Relaxed point defects in SrZrB2O6 (R-3)

Each is one defect in a periodic cell, named by the atoms that it adds and removes. Nearby atoms may have rearranged, and its site needn't be the most stable one. Unless it was free, the lattice is the bulk crystal's, which may come from another functional.

One interstitial Cu atom (B14CuO42Sr7Zr7, net moment 1 μB), relaxed in r2SCAN with the lattice free:
71
Lattice="5.031 5.8098 5.6798 7.5469 -1.4525 -5.6791 -2.5154 7.2612 -5.6795" pbc="T T T"
O 5.797 4.083 -9.557
O 6.737 9.103 -7.28
O 1.29 5.504 -7.228
O 6.348 5.564 -7.168
B 5.003 5.84 -7.203
O 4.578 7.151 -7.206
O 7.168 2.777 -7.138
O 4.076 4.829 -7.139
Sr 5.031 2.911 -5.659
Sr 2.464 7.152 -5.721
Sr 7.53 -1.363 -5.633
Sr 7.481 7.212 -5.634
O 3.711 8.94 -4.325
O 8.69 0.243 -4.069
O 5.932 1.037 -4.07
O 2.957 3.067 -4.071
O 6.202 4.628 -4.07
O 0.449 7.418 -4.109
O 5.512 7.414 -4.069
B -0.029 8.7 -4.144
B 5.062 8.705 -4.143
B 10.062 8.72 -4.129
O 5.933 9.76 -4.109
B 5.048 -0.017 -4.027
O 8.03 3.098 -4.048
B 2.486 4.359 -4.027
B 7.557 4.39 -4.027
O 1.131 4.603 -4.038
O 3.369 5.414 -4.048
O 8.446 5.442 -4.037
O 8.03 11.758 -4.038
O 8.663 8.798 -3.878
Zr 2.515 10.172 -3.22
Zr 2.527 1.443 -2.807
Zr 7.553 1.477 -2.807
Zr -0.058 5.826 -2.797
Zr 5.011 5.813 -2.807
Zr 10.1 5.86 -2.797
Zr 7.566 10.117 -2.798
O 1.991 8.617 -1.816
O 4.123 10.497 -1.817
B 10.13 2.897 -1.673
B 2.493 7.333 -1.673
B 4.985 11.573 -1.674
O 1.993 -0.211 -1.601
O 4.202 1.81 -1.608
O 6.398 2.745 -1.608
B 5.03 2.911 -1.616
O 4.49 4.179 -1.608
O 3.845 7.103 -1.601
O 1.383 2.635 -1.527
B 0.035 2.921 -1.524
O 9.687 4.183 -1.547
O 6.615 6.207 -1.526
O 1.601 6.305 -1.548
O 11.701 6.252 -1.489
O 8.877 6.935 -1.459
B 7.537 7.231 -1.524
O 7.104 8.534 -1.49
Cu 2.518 10.17 -0.534
Sr 7.67 4.377 -0.041
Sr 2.442 4.463 -0.041
Sr 5.113 8.692 0.047
O 3.366 2.491 1.353
O 5.499 4.562 1.353
B 5.027 5.85 1.536
O 8.724 6.029 1.632
O 3.678 6.077 1.571
O 5.921 6.885 1.611
O 3.147 8.923 1.802
O 3.946 4.14 3.863

One B vacancy (B15O48Sr8Zr8, net moment 1 μB), relaxed in r2SCAN:
79
Lattice="5.0486 8.7444 0 5.0486 -8.7444 0 0 5.8296 -11.1035" pbc="T T T"
Sr 7.464 10.035 -11.076
Sr 5.097 6.041 -11.015
Sr 5.021 -2.755 -10.92
O 6.392 -0.838 -9.823
O 5.45 1.764 -9.659
B 4.904 3.044 -9.582
O 3.512 3.127 -9.605
O 2.796 6.012 -9.594
B 2.595 7.372 -9.64
O 3.648 8.242 -9.621
O 8.578 3.064 -9.48
O 5.671 4.135 -9.485
O 7.906 5.948 -9.488
O 6.324 7.716 -9.492
O 5.488 10.439 -9.478
B 4.888 11.677 -9.453
O 3.582 -0.532 -9.437
O 0.65 4.053 -9.413
B 7.614 7.271 -9.435
Zr 5.188 0.211 -8.417
Zr 2.412 4.335 -8.406
Zr 7.508 4.337 -8.151
Zr 5.072 8.824 -8.21
O 5.258 -2.134 -7.881
O 6.263 -2.743 -7.272
O 6.772 0.193 -7.085
O 3.926 1.203 -7.096
B 2.556 1.438 -7.056
B 7.515 1.375 -7.066
O 6.839 2.557 -7.127
O 2.066 2.734 -7.078
O 6.091 5.431 -6.962
B 4.807 5.866 -7.028
O 4.513 7.203 -7.038
O 6.752 9.11 -6.995
O 3.841 10.046 -7.026
O 3.768 4.952 -6.95
O 8.704 4.775 -6.753
Sr 4.969 -5.628 -5.504
Sr 4.986 3.085 -5.5
Sr 7.564 6.973 -5.549
Sr 2.508 7.183 -5.412
O 3.584 0.24 -4.07
O 6.262 -3.958 -4.025
O 5.423 -1.258 -4.042
B 4.941 0.035 -4.017
O 0.746 1.102 -4.017
O 5.825 1.092 -3.988
O 2.901 3.096 -4.007
O 5.529 7.468 -3.986
B 4.991 8.74 -3.978
O 3.44 -3.364 -3.854
O 8.667 0.154 -3.942
O 8.002 3.05 -3.933
B 2.534 4.415 -3.938
B 7.579 4.354 -3.876
O 6.242 4.654 -3.914
O 3.501 5.394 -3.896
Zr 2.411 1.436 -2.812
Zr 5.053 -2.829 -2.676
Zr 7.503 1.405 -2.75
Zr 5.097 5.901 -2.649
O 1.228 2.69 -1.629
B 4.94 -5.778 -1.547
O 4.521 -4.47 -1.484
O 6.756 -2.55 -1.484
O 3.919 -1.546 -1.482
B 7.604 -1.467 -1.46
B 2.545 -1.403 -1.478
O 1.976 -0.15 -1.509
O 7.077 -0.197 -1.478
O 3.984 1.951 -1.517
O 6.277 2.535 -1.469
B 4.957 2.913 -1.52
O 9.068 1.944 -1.441
O 4.634 4.245 -1.448
O 6.776 6.229 -1.432
O 3.921 7.1 -1.41
Sr 2.501 4.252 -0.017
